Relaxed structures from a DFT study of N on O's site in amorphous In-Ga oxide (In:Ga = 3:1)

They can include metastable forms and reference structures, such as a clean host or a free molecule. Learned potentials proposed many of the starting structures, and made any amorphous part.

A periodic cell (Ga18In54NO107, charge +1), relaxed in r2SCAN:
180
Lattice="13.272 0 0 0 13.272 0 0 0 13.272" pbc="T T T"
O 8.656 7.368 0.019
O 5.803 2.467 0.123
O 7.988 12.775 0.101
O 5.208 12.957 0.227
O 8.595 4.765 0.286
O 3.66 5.185 0.344
O 9.181 9.9 0.309
O 3.247 2.271 0.448
O 11.399 2.758 0.493
O 1.119 6.983 0.467
O 3.541 10.437 0.736
O 5.863 7.313 0.778
In 12.17 0.61 0.899
Ga 12.771 10.725 0.921
Ga 7.388 6.172 1.04
In 9.563 11.789 1.092
In 6.87 0.909 1.172
In 12.761 4.172 1.246
O 11.304 5.766 1.245
In 12.539 7.56 1.253
O 6.314 10.417 1.252
In 9.595 2.95 1.498
In 4.671 3.722 1.519
Ga 9.076 8.628 1.637
O 1.534 3.964 1.666
O 6.434 4.776 1.934
In 4.915 8.938 1.937
In 4.221 12.092 1.925
In 2.309 5.986 2.04
O 11.445 11.395 2.019
In 2.061 1.82 2.091
O 0.051 9.417 2.125
O 10.796 8.21 2.318
O 0.215 0.824 2.518
O 10.597 1.242 2.528
O 8.427 6.902 2.518
O 7.894 2.124 2.612
O 3.167 7.898 2.61
Ga 10.162 6.106 2.685
O 5.864 0.002 2.854
O 9.392 4.423 3.007
O 8.662 12.174 2.956
O 2.825 13.248 3.021
O 3.841 2.637 3.101
O 0.471 6.64 3.092
O 12.228 3.7 3.15
O 8.215 9.357 3.162
In 6.934 11.076 3.286
O 3.81 5.267 3.436
O 4.83 10.707 3.459
In 7.429 4.033 3.615
In 11.638 10.036 3.618
O 5.85 7.929 3.66
In 1.48 8.617 3.716
In 8.992 0.715 3.871
In 12.052 1.835 3.999
O 1.905 10.678 3.998
In 0.99 12.65 4.046
Ga 7.625 7.825 4.111
In 5.047 1.297 4.312
In 12.914 5.122 4.423
O 10.856 6.204 4.431
Ga 3.531 3.848 4.68
In 4.378 6.907 4.669
O 5.938 3.235 4.819
O 12.438 11.717 4.858
O 1.583 4.238 4.95
O 13.046 9.053 5.031
O 0.335 1.039 5.136
O 7.852 5.995 5.082
O 10.365 9.401 5.122
In 3.594 11.357 5.105
O 10.606 0.812 5.265
O 7.516 0.996 5.3
O 2.543 7.614 5.441
Ga 9.586 5.281 5.503
O 3.344 2.204 5.617
O 9.1 3.53 5.631
O 7.242 10.975 5.596
O 4.774 13.011 5.742
O 12.171 3.446 5.889
In 11.485 7.778 5.931
O 7.892 8.464 5.923
Ga 8.92 10.072 6.021
O 3.9 5.098 6.181
O 13.05 6.3 6.212
Ga 0.329 10.518 6.154
O 1.686 11.898 6.21
In 1.055 2.559 6.271
Ga 11.465 12.64 6.308
O 4.233 9.951 6.415
In 1.873 5.762 6.477
O 5.46 7.351 6.521
In 6.786 12.836 6.546
In 7.274 2.827 6.559
O 9.701 11.947 6.747
Ga 7.047 6.421 6.798
In 6.154 9.357 6.821
In 10.469 2.292 6.882
O 10.331 6.09 7.012
O 6.577 4.671 7.39
In 3.002 8.645 7.383
O 12.475 11.377 7.438
In 3.93 1.301 7.463
O 11.76 0.734 7.583
O 6.005 1.498 7.607
In 12.232 4.894 7.641
O 1.118 9.533 7.595
N 9.53 10.756 7.727
O 0.986 4.154 7.751
Ga 4.761 4.636 7.816
O 1.763 1.391 7.919
O 11.372 8.553 7.905
O 8.68 2.203 8.106
O 1.946 6.923 8.173
In 1.514 12.58 8.153
O 3.837 3.202 8.441
O 7.809 7.051 8.353
O 11.067 3.485 8.507
O 7.076 12.532 8.546
O 3.587 12.698 8.491
Ga 11.313 10.42 8.558
In 0.15 8.062 8.78
O 5.992 10.095 8.764
In 9.898 7.075 8.908
O 12.155 6.348 9.234
O 4.867 5.781 9.267
In 1.92 3.108 9.363
O 3.741 8.532 9.35
In 7.17 1.342 9.454
In 5.228 12.009 9.514
In 11.797 0.495 9.596
In 8.729 11.633 9.602
In 9.593 3.557 9.897
O 10.946 11.812 9.893
In 6.838 6.071 10.035
In 3.039 6.591 9.983
O 12.424 9.575 10.023
O 0.48 12.602 10.002
O 0.085 2.005 10.213
Ga 5.269 9.1 10.16
O 7.589 3.224 10.417
O 8.967 5.734 10.405
O 9.831 8.578 10.528
O 8.486 0.158 10.602
O 5.574 0.523 10.615
O 1.932 4.865 10.636
O 1.024 7.486 10.689
O 10.593 1.698 10.892
O 6.483 7.989 10.963
O 2.769 2.255 11.138
In 13.077 5.79 11.069
O 11.118 4.495 11.242
O 7.662 10.696 11.151
O 4.857 10.693 11.265
In 13.235 11.059 11.311
Ga 11.438 8.714 11.401
In 1.324 0.701 11.488
O 1.844 10.162 11.665
In 12.187 2.789 11.796
O 3.727 7.439 11.865
In 8.202 8.847 11.866
O 6.175 5.352 11.98
O 2.949 12.833 11.968
Ga 9.347 0.697 12.095
In 4.374 1.175 12.186
O 11.732 7.103 12.23
Ga 3.295 11.088 12.304
In 7.254 3.582 12.412
In 9.995 5.851 12.406
In 1.905 8.281 12.412
In 2.23 3.814 12.597
O 0.206 4.404 12.557
O 12.297 9.664 12.732
In 6.496 11.455 12.705
Ga 4.893 6.401 12.789
O 0.375 1.653 13.032
O 10.648 13.045 13.042
O 8.572 2.045 13.116
O 0.111 12.124 13.189

A periodic cell (Ga18In54NO107, charge +1), relaxed in HSE06:
180
Lattice="13.272 0 0 0 13.272 0 0 0 13.272" pbc="T T T"
O 8.65 7.376 0.017
O 5.804 2.456 0.112
O 7.975 12.774 0.106
O 5.208 12.944 0.21
O 8.576 4.779 0.257
O 9.178 9.897 0.321
O 3.237 2.266 0.437
O 3.656 5.17 0.354
O 11.412 2.75 0.49
O 1.108 6.992 0.496
O 5.849 7.289 0.786
O 3.577 10.48 0.758
In 12.179 0.588 0.882
Ga 12.731 10.69 0.929
Ga 7.385 6.162 1.044
In 9.546 11.784 1.09
In 6.865 0.904 1.167
In 12.754 4.168 1.233
O 11.334 5.766 1.274
In 12.561 7.54 1.346
O 6.329 10.393 1.255
In 9.611 2.907 1.478
In 4.671 3.701 1.491
O 1.52 3.976 1.639
Ga 9.089 8.611 1.637
O 6.427 4.746 1.928
In 4.914 8.941 1.942
In 4.237 12.12 1.941
O 11.407 11.35 2.027
In 2.049 1.834 2.078
In 2.307 5.996 2.053
O 0.041 9.422 2.166
O 10.796 8.196 2.328
O 0.234 0.8 2.49
O 10.622 1.219 2.523
O 8.426 6.882 2.514
O 7.935 2.079 2.59
O 3.151 7.927 2.6
Ga 10.153 6.077 2.686
O 5.818 0.08 2.835
O 8.627 12.177 2.94
O 2.846 0.015 3.033
O 9.387 4.388 2.961
O 3.788 2.702 3.088
O 0.483 6.644 3.121
O 12.274 3.681 3.153
O 8.222 9.329 3.167
In 6.953 11.029 3.291
O 3.772 5.315 3.472
O 4.859 10.738 3.464
In 7.446 3.967 3.574
In 11.649 10.048 3.648
O 5.838 7.937 3.666
In 1.496 8.645 3.736
In 9.024 0.69 3.87
In 12.075 1.815 3.972
O 1.938 10.708 4.002
Ga 7.616 7.81 4.118
In 1.015 12.659 4.056
In 4.934 1.313 4.282
In 12.899 5.117 4.43
O 10.85 6.184 4.431
Ga 3.471 3.884 4.681
In 4.372 6.928 4.691
O 5.992 3.166 4.781
O 12.459 11.734 4.864
O 1.561 4.251 4.983
O 0.388 1.079 5.091
O 7.861 6.02 5.092
O 13.059 9.073 5.051
O 10.375 9.399 5.138
In 3.617 11.356 5.116
O 10.65 0.822 5.253
O 7.655 0.98 5.367
Ga 9.578 5.307 5.528
O 2.544 7.633 5.456
O 3.368 2.228 5.609
O 9.118 3.558 5.644
O 7.244 10.982 5.601
O 4.78 13.02 5.72
O 12.187 3.453 5.908
In 11.494 7.787 5.947
O 7.875 8.485 5.925
Ga 8.918 10.066 6.034
O 3.875 5.108 6.192
O 13.04 6.3 6.208
Ga 0.326 10.53 6.187
O 1.69 11.892 6.239
In 1.01 2.58 6.293
Ga 11.463 12.643 6.316
O 4.225 9.935 6.412
In 7.29 2.814 6.537
In 1.859 5.784 6.489
O 5.467 7.357 6.515
In 6.784 12.852 6.526
Ga 7.035 6.41 6.798
In 6.148 9.363 6.818
O 9.715 11.934 6.753
In 10.463 2.294 6.874
O 10.338 6.13 7.015
O 6.559 4.656 7.342
In 2.986 8.662 7.404
O 12.456 11.377 7.441
In 3.941 1.335 7.457
O 11.75 0.742 7.586
O 6.009 1.508 7.593
In 12.23 4.902 7.644
O 1.107 9.527 7.619
N 9.531 10.779 7.718
O 0.98 4.168 7.768
Ga 4.761 4.637 7.808
O 1.77 1.412 7.905
O 11.377 8.558 7.923
O 8.68 2.212 8.105
O 1.942 6.937 8.182
In 1.545 12.612 8.161
O 7.807 7.028 8.349
O 3.832 3.212 8.443
O 11.032 3.519 8.479
O 7.066 12.542 8.529
O 3.604 12.732 8.48
Ga 11.302 10.426 8.566
O 5.969 10.115 8.75
In 0.141 8.066 8.8
In 9.888 7.076 8.912
O 12.162 6.341 9.233
O 4.877 5.785 9.255
In 7.171 1.346 9.439
In 1.926 3.122 9.365
O 3.752 8.523 9.353
In 5.232 12.035 9.509
In 11.801 0.471 9.589
In 8.716 11.647 9.591
In 9.591 3.542 9.889
O 10.919 11.822 9.875
In 6.83 6.106 10.044
In 3.048 6.584 9.975
O 12.425 9.589 10.042
O 0.493 12.578 10
O 0.084 1.993 10.198
Ga 5.272 9.124 10.153
O 7.611 3.2 10.429
O 8.957 5.739 10.394
O 9.838 8.568 10.536
O 8.469 0.16 10.599
O 5.557 0.551 10.591
O 1.948 4.867 10.639
O 1.008 7.469 10.694
O 10.608 1.671 10.879
O 6.492 8.018 10.955
O 2.762 2.26 11.139
In 13.056 5.781 11.07
O 11.09 4.463 11.245
O 7.672 10.701 11.159
O 4.861 10.713 11.257
In 0.018 11.03 11.331
Ga 11.448 8.697 11.406
In 1.328 0.711 11.458
O 1.875 10.136 11.71
In 12.18 2.772 11.784
O 3.706 7.401 11.87
In 8.218 8.857 11.867
O 6.157 5.343 11.958
O 2.932 12.832 11.96
Ga 9.345 0.696 12.083
In 4.367 1.162 12.179
O 11.703 7.067 12.196
Ga 3.314 11.097 12.324
In 7.25 3.579 12.403
In 9.966 5.852 12.372
In 1.891 8.243 12.406
O 0.201 4.382 12.532
In 2.228 3.82 12.592
O 12.331 9.618 12.736
In 6.502 11.442 12.719
Ga 4.885 6.382 12.794
O 0.347 1.615 12.994
O 8.578 2.05 13.099
O 10.624 13.05 13.064
O 0.076 12.083 13.199

A periodic cell (Ga18In54NO107, net moment 1 μB), relaxed in r2SCAN:
180
Lattice="13.272 0 0 0 13.272 0 0 0 13.272" pbc="T T T"
O 8.652 7.34 0.06
O 5.858 2.382 0.2
O 8.566 4.755 0.295
O 9.23 9.851 0.273
O 5.194 12.912 0.267
O 3.263 2.275 0.441
O 3.677 5.174 0.371
O 11.431 2.733 0.497
O 1.119 6.968 0.491
O 3.528 10.445 0.745
O 5.872 7.247 0.814
In 12.169 0.554 0.852
Ga 12.724 10.687 0.961
In 9.532 11.765 0.998
Ga 7.405 6.13 1.123
In 12.755 4.188 1.216
O 6.349 10.338 1.231
In 6.952 0.784 1.284
O 11.31 5.757 1.253
In 12.555 7.552 1.306
In 9.645 2.824 1.54
In 4.717 3.697 1.501
O 1.524 3.989 1.638
Ga 9.108 8.606 1.638
In 4.928 8.92 1.927
O 6.462 4.718 2.007
O 11.352 11.328 2.016
In 4.176 12.095 1.956
In 2.039 1.873 2.072
In 2.322 5.997 2.074
O 0.045 9.429 2.188
O 10.809 8.173 2.324
O 0.27 0.777 2.444
O 10.666 1.075 2.471
O 8.441 6.906 2.567
O 3.168 7.933 2.61
O 8.007 1.996 2.677
Ga 10.162 6.072 2.7
O 8.383 12.338 2.654
O 5.76 0.046 2.895
O 9.403 4.378 2.96
O 2.894 0.088 3.083
O 3.749 2.762 3.094
O 12.262 3.709 3.136
O 0.483 6.66 3.123
O 8.295 9.402 3.158
In 6.918 11.022 3.306
O 4.825 10.7 3.444
O 3.828 5.369 3.485
In 7.493 3.85 3.628
O 5.902 8.007 3.679
In 1.503 8.678 3.732
In 11.62 10.06 3.676
In 12.14 1.815 3.872
O 2.009 10.746 3.913
In 9.117 0.448 4.003
In 1.052 12.674 4.05
Ga 7.686 7.897 4.173
In 4.8 1.303 4.256
In 12.902 5.132 4.445
O 10.862 6.168 4.446
Ga 3.533 3.943 4.694
In 4.419 6.996 4.697
O 5.917 3.166 4.802
O 12.52 11.767 4.775
O 0.46 1.142 5.038
O 1.598 4.33 4.955
O 13.108 9.093 5.077
O 10.389 9.273 5.117
In 3.628 11.339 5.123
O 10.748 1.04 5.193
O 7.874 6.111 5.152
O 7.705 1.024 5.418
O 2.578 7.712 5.473
O 9.713 11.957 5.478
O 3.32 2.295 5.636
O 9.058 3.607 5.628
Ga 9.563 5.348 5.552
O 7.099 11.05 5.558
O 4.675 13.075 5.768
O 12.228 3.524 5.933
O 7.952 8.643 5.922
In 11.517 7.772 5.963
Ga 9.024 10.278 5.97
Ga 11.337 12.62 6.118
O 3.906 5.162 6.212
O 13.067 6.336 6.232
Ga 0.275 10.545 6.213
O 1.659 11.882 6.227
In 1.073 2.631 6.262
In 1.883 5.845 6.481
O 5.494 7.426 6.533
O 4.26 10.021 6.512
In 6.713 12.899 6.495
In 7.261 2.835 6.556
Ga 7.027 6.435 6.835
In 6.224 9.432 6.841
In 10.465 2.346 6.852
O 10.354 6.093 7.057
O 12.23 11.306 7.31
O 6.556 4.681 7.393
In 2.988 8.731 7.439
In 3.916 1.329 7.46
O 11.489 0.599 7.553
O 5.986 1.522 7.614
In 12.258 4.905 7.669
O 1.103 9.643 7.71
O 1.036 4.204 7.766
Ga 4.746 4.652 7.832
O 1.751 1.396 7.901
O 11.397 8.52 7.949
N 9.355 10.467 7.911
O 8.675 2.288 8.124
O 1.938 6.993 8.189
In 1.558 12.575 8.169
O 7.798 7.055 8.383
O 3.839 3.212 8.459
O 11.102 3.464 8.514
O 7.052 12.543 8.5
O 3.597 12.734 8.53
Ga 11.212 10.374 8.575
In 0.142 8.093 8.832
O 6.011 10.099 8.813
In 9.887 7.079 8.93
O 4.857 5.811 9.267
O 12.177 6.337 9.261
In 7.168 1.344 9.439
In 1.921 3.123 9.366
O 3.736 8.561 9.396
In 5.237 12.01 9.521
In 11.734 0.443 9.556
In 8.642 11.573 9.615
In 9.588 3.536 9.881
O 10.878 11.777 9.874
In 3.035 6.618 10.001
O 0.449 12.566 9.973
In 6.832 6.034 10.057
O 12.382 9.576 10.074
O 0.08 1.988 10.158
Ga 5.282 9.096 10.191
O 7.586 3.197 10.45
O 8.96 5.709 10.407
O 8.505 0.149 10.528
O 5.592 0.508 10.642
O 1.959 4.878 10.644
O 9.819 8.53 10.579
O 1.024 7.487 10.724
O 10.592 1.672 10.868
O 6.456 7.947 11.007
O 2.788 2.257 11.132
In 13.073 5.782 11.087
O 7.618 10.642 11.178
O 11.102 4.462 11.253
O 4.837 10.693 11.277
In 13.231 11.04 11.339
In 1.337 0.709 11.412
Ga 11.422 8.687 11.451
O 1.844 10.157 11.67
In 12.181 2.752 11.772
O 3.722 7.431 11.905
In 8.184 8.803 11.9
O 6.12 5.268 11.957
O 2.937 12.839 11.972
Ga 9.322 0.662 12.059
In 4.4 1.153 12.225
O 11.719 7.059 12.237
Ga 3.282 11.095 12.315
In 9.979 5.816 12.421
In 1.901 8.284 12.447
In 7.266 3.529 12.451
O 0.216 4.36 12.526
In 2.258 3.829 12.588
In 6.451 11.424 12.711
Ga 4.911 6.377 12.791
O 12.35 9.58 12.782
O 0.359 1.596 12.97
O 10.652 12.992 12.961
O 8.631 2.024 13.118
O 0.083 12.069 13.222
O 7.972 12.771 13.228

A periodic cell (Ga18In54NO107, net moment 1 μB), relaxed in HSE06:
180
Lattice="13.272 0 0 0 13.272 0 0 0 13.272" pbc="T T T"
O 8.645 7.359 0.053
O 5.85 2.384 0.166
O 5.188 12.903 0.236
O 8.536 4.787 0.253
O 9.221 9.861 0.288
O 3.248 2.265 0.435
O 3.67 5.154 0.377
O 11.444 2.711 0.498
O 1.109 6.976 0.522
In 12.179 0.526 0.841
O 5.849 7.229 0.818
O 3.558 10.491 0.77
Ga 12.675 10.638 0.971
In 9.511 11.766 1.02
Ga 7.391 6.126 1.118
In 12.752 4.168 1.208
O 6.35 10.318 1.237
In 6.937 0.807 1.262
O 11.346 5.74 1.266
In 12.577 7.521 1.407
In 9.67 2.771 1.537
In 4.712 3.672 1.475
O 1.517 3.992 1.62
Ga 9.109 8.585 1.626
In 4.918 8.927 1.934
O 6.451 4.686 1.986
O 11.316 11.279 2.032
In 4.199 12.133 1.964
In 2.043 1.882 2.081
In 2.318 6.004 2.087
O 0.017 9.427 2.24
O 10.785 8.107 2.315
O 0.281 0.773 2.425
O 10.684 1.043 2.474
O 8.42 6.876 2.562
O 3.147 7.96 2.599
O 8.035 1.96 2.659
Ga 10.157 6.065 2.685
O 8.371 12.311 2.685
O 5.721 0.144 2.849
O 9.403 4.353 2.907
O 2.886 0.1 3.072
O 3.735 2.8 3.091
O 12.303 3.681 3.139
O 0.495 6.655 3.153
O 8.293 9.366 3.152
In 6.94 10.973 3.315
O 4.852 10.747 3.45
O 3.794 5.408 3.514
In 7.513 3.81 3.575
O 5.883 8.016 3.687
In 11.638 10.107 3.733
In 1.514 8.701 3.758
In 12.153 1.789 3.855
In 9.132 0.419 4.01
O 2.027 10.763 3.958
In 1.074 12.686 4.059
Ga 7.673 7.883 4.172
In 4.795 1.345 4.255
O 10.861 6.143 4.437
In 12.883 5.117 4.451
Ga 3.483 3.972 4.693
In 4.414 7.01 4.723
O 5.983 3.139 4.779
O 12.546 11.8 4.779
O 0.501 1.175 5.004
O 1.58 4.338 4.979
O 13.123 9.116 5.104
O 10.406 9.261 5.124
In 3.654 11.353 5.133
O 10.764 1.042 5.189
O 7.891 6.143 5.171
O 7.764 1.009 5.447
O 9.75 11.931 5.442
O 2.578 7.721 5.488
O 3.345 2.322 5.633
O 9.079 3.624 5.636
Ga 9.565 5.365 5.563
O 7.095 11.074 5.566
O 4.685 13.096 5.746
O 7.937 8.679 5.906
O 12.239 3.526 5.951
In 11.528 7.775 5.978
Ga 9.031 10.279 5.971
Ga 11.343 12.622 6.12
O 3.886 5.173 6.221
O 13.059 6.331 6.225
In 1.054 2.643 6.271
Ga 0.291 10.553 6.253
O 1.658 11.889 6.271
In 7.284 2.836 6.54
In 1.87 5.86 6.489
O 5.508 7.437 6.528
O 4.251 10.002 6.495
In 6.71 12.918 6.492
In 10.465 2.346 6.846
Ga 7.022 6.431 6.839
In 6.219 9.448 6.833
O 10.362 6.122 7.057
O 12.204 11.29 7.298
O 6.545 4.676 7.356
O 11.493 0.603 7.55
In 3.932 1.364 7.455
In 2.981 8.741 7.455
O 5.995 1.539 7.599
In 12.258 4.907 7.668
O 1.101 9.626 7.734
O 1.031 4.21 7.773
Ga 4.75 4.659 7.824
O 1.768 1.42 7.892
N 9.34 10.47 7.917
O 11.404 8.518 7.97
O 8.676 2.285 8.118
O 1.939 7 8.196
In 1.59 12.617 8.186
O 7.801 7.047 8.379
O 3.839 3.226 8.461
O 11.071 3.49 8.49
O 7.048 12.56 8.495
O 3.62 12.765 8.511
Ga 11.201 10.372 8.58
In 0.138 8.09 8.85
O 5.985 10.129 8.796
In 9.88 7.08 8.93
O 4.869 5.819 9.256
O 12.193 6.323 9.257
In 7.172 1.352 9.43
In 1.928 3.14 9.366
O 3.748 8.552 9.396
In 11.736 0.424 9.545
In 5.241 12.04 9.524
In 8.631 11.591 9.616
O 10.843 11.791 9.837
In 9.591 3.525 9.877
In 3.045 6.612 9.992
O 0.459 12.542 9.974
O 0.076 1.978 10.139
In 6.826 6.079 10.065
O 12.388 9.593 10.093
Ga 5.286 9.126 10.181
O 8.952 5.718 10.393
O 8.473 0.149 10.549
O 7.614 3.176 10.459
O 5.567 0.547 10.611
O 1.973 4.88 10.647
O 9.827 8.531 10.579
O 1.01 7.469 10.728
O 10.602 1.639 10.858
O 6.469 7.985 10.993
O 2.774 2.264 11.133
In 13.057 5.766 11.085
O 7.623 10.654 11.187
O 11.072 4.424 11.258
O 4.843 10.714 11.272
In 1.335 0.717 11.382
In 0.018 11.008 11.363
Ga 11.435 8.669 11.451
O 1.876 10.129 11.719
In 12.171 2.73 11.761
O 6.105 5.271 11.932
O 3.7 7.394 11.907
In 8.203 8.822 11.896
O 2.92 12.835 11.946
Ga 9.318 0.664 12.062
In 4.385 1.142 12.211
O 11.688 7.018 12.185
Ga 3.303 11.105 12.337
In 7.263 3.536 12.437
In 9.955 5.818 12.389
In 1.885 8.242 12.442
O 0.211 4.334 12.504
In 2.253 3.83 12.587
In 6.46 11.412 12.732
Ga 4.897 6.357 12.796
O 12.377 9.528 12.788
O 0.32 1.547 12.924
O 10.623 12.995 12.997
O 8.632 2.036 13.113
O 0.042 12.019 13.237
O 7.957 12.774 13.257

A periodic cell (Ga18In54NO107, charge -1), relaxed in r2SCAN:
180
Lattice="13.272 0 0 0 13.272 0 0 0 13.272" pbc="T T T"
O 5.849 2.421 0.096
O 8.627 7.257 0.124
O 7.97 12.687 0.17
O 5.19 12.946 0.258
O 3.257 2.233 0.436
O 11.398 2.641 0.415
O 8.559 4.673 0.363
O 3.636 5.143 0.445
O 1.115 6.641 0.422
O 9.114 9.782 0.365
O 3.572 10.4 0.708
In 12.223 0.474 0.753
O 5.878 7.239 0.878
Ga 12.737 10.538 0.866
In 9.623 11.699 0.92
In 6.888 0.876 1.159
In 12.751 4.025 1.22
O 11.277 5.545 1.212
Ga 7.391 6.075 1.179
In 12.546 7.322 1.265
O 6.318 10.41 1.27
In 9.624 2.854 1.45
In 4.736 3.663 1.461
O 0.466 9.128 1.456
O 1.51 3.88 1.675
Ga 9.11 8.501 1.694
In 4.241 12.022 1.948
In 4.96 8.911 1.962
O 11.417 11.168 1.954
O 6.432 4.7 2.067
In 2.268 5.912 2.112
In 2.112 1.831 2.154
O 10.779 7.897 2.246
O 0.335 0.696 2.339
O 10.645 1.011 2.377
O 7.982 2.006 2.602
O 3.156 7.899 2.581
Ga 10.168 6.015 2.699
O 8.392 6.81 2.651
O 5.993 13.197 2.899
O 9.439 4.301 2.976
O 8.939 11.975 3
O 3.05 0.086 3.107
O 3.841 2.745 3.095
O 0.423 6.617 3.124
O 12.264 3.571 3.157
O 8.245 9.312 3.179
In 7.009 11.061 3.295
O 3.754 5.345 3.544
In 1.456 8.777 3.532
O 4.899 10.666 3.477
O 2.091 10.812 3.574
In 7.535 3.901 3.675
O 5.86 7.989 3.741
In 12.153 1.608 3.781
In 9.054 0.619 3.887
In 10.793 10.972 3.917
In 1.06 12.627 4.022
In 4.883 1.254 4.234
Ga 7.641 7.859 4.229
In 12.858 5.029 4.457
O 10.83 6.147 4.478
O 12.284 12.33 4.543
Ga 3.494 3.903 4.738
In 4.312 7.016 4.674
O 5.995 3.134 4.811
O 0.634 1.272 4.856
O 13.203 9.303 4.894
O 1.578 4.288 5.009
In 3.589 11.311 5.045
O 10.32 9.342 5.067
O 10.631 1.189 5.166
O 7.756 6.128 5.222
O 7.687 1.005 5.379
O 2.528 7.774 5.487
O 3.422 2.25 5.619
O 7.246 11.018 5.615
O 9.002 3.812 5.745
Ga 9.511 5.572 5.712
In 11.687 7.908 5.662
O 4.718 13.005 5.712
O 9.881 11.894 5.752
O 12.22 3.62 6.037
O 7.946 8.573 6.035
O 1.632 11.768 6.021
O 13.065 6.357 6.152
Ga 9.06 10.211 6.209
Ga 11.436 12.857 6.177
In 0.947 2.626 6.333
O 3.853 5.141 6.261
Ga 0.311 10.274 6.432
In 1.849 5.878 6.486
O 4.286 10.086 6.497
In 6.726 12.871 6.484
In 7.228 2.805 6.59
O 5.345 7.461 6.568
In 10.436 2.529 6.809
In 6.208 9.444 6.81
Ga 6.803 6.361 6.866
O 10.31 6.604 7.055
O 12.491 11.59 7.297
In 3.873 1.253 7.432
O 6.432 4.616 7.425
O 12.243 8.989 7.42
O 11.648 0.888 7.491
In 3.158 8.687 7.46
O 5.972 1.408 7.614
In 12.238 5.128 7.738
O 1.708 1.284 7.842
O 0.999 4.242 7.808
Ga 4.634 4.597 7.895
O 1.442 9.917 7.939
O 8.665 2.203 8.085
N 9.513 9.999 8.1
In 1.538 12.377 8.062
O 1.999 7.042 8.209
O 10.83 3.834 8.392
O 7.557 6.959 8.44
Ga 11.379 10.475 8.436
O 3.793 3.112 8.478
In 9.388 7.893 8.502
O 7.143 12.423 8.471
O 3.578 12.65 8.474
O 6.033 10.044 8.818
In 0.333 8.215 8.92
O 4.753 5.76 9.329
O 12.397 6.504 9.284
In 7.211 1.2 9.422
In 1.891 3.143 9.372
In 11.81 0.514 9.476
O 3.789 8.543 9.456
In 5.236 11.956 9.469
In 8.724 11.439 9.589
O 10.904 11.888 9.665
In 9.463 3.634 9.864
O 0.442 12.557 9.946
O 12.296 9.571 9.984
O 0.063 2.036 10.075
In 3.002 6.684 10.141
In 6.693 5.99 10.167
Ga 5.314 9.098 10.249
O 7.496 3.02 10.403
O 5.594 0.406 10.623
O 9.725 8.279 10.62
O 8.479 13.26 10.598
O 1.964 4.891 10.689
O 10.557 1.723 10.754
O 8.622 5.428 10.756
O 1.085 7.58 10.878
O 2.77 2.248 11.118
In 13.126 5.849 11.149
O 6.428 7.922 11.087
O 11.116 4.543 11.187
O 7.655 10.579 11.205
In 1.344 0.682 11.326
O 4.843 10.691 11.282
In 13.156 11.062 11.312
Ga 11.36 8.642 11.362
In 12.15 2.793 11.692
O 1.746 10.13 11.766
O 2.937 12.807 11.92
Ga 9.395 0.701 11.974
O 5.96 5.217 12.045
In 8.159 8.738 11.986
O 3.676 7.5 12.066
In 4.374 1.134 12.168
O 11.747 7.116 12.323
Ga 3.241 11.057 12.287
In 7.295 3.583 12.353
In 9.963 5.796 12.431
O 0.189 4.302 12.516
In 2.233 3.805 12.618
O 11.895 9.902 12.575
In 6.465 11.433 12.701
O 0.297 1.556 12.823
In 1.85 8.323 12.763
Ga 4.838 6.388 12.903
O 10.664 12.959 12.859
O 8.588 1.975 13.05
O 0.101 12.021 13.244
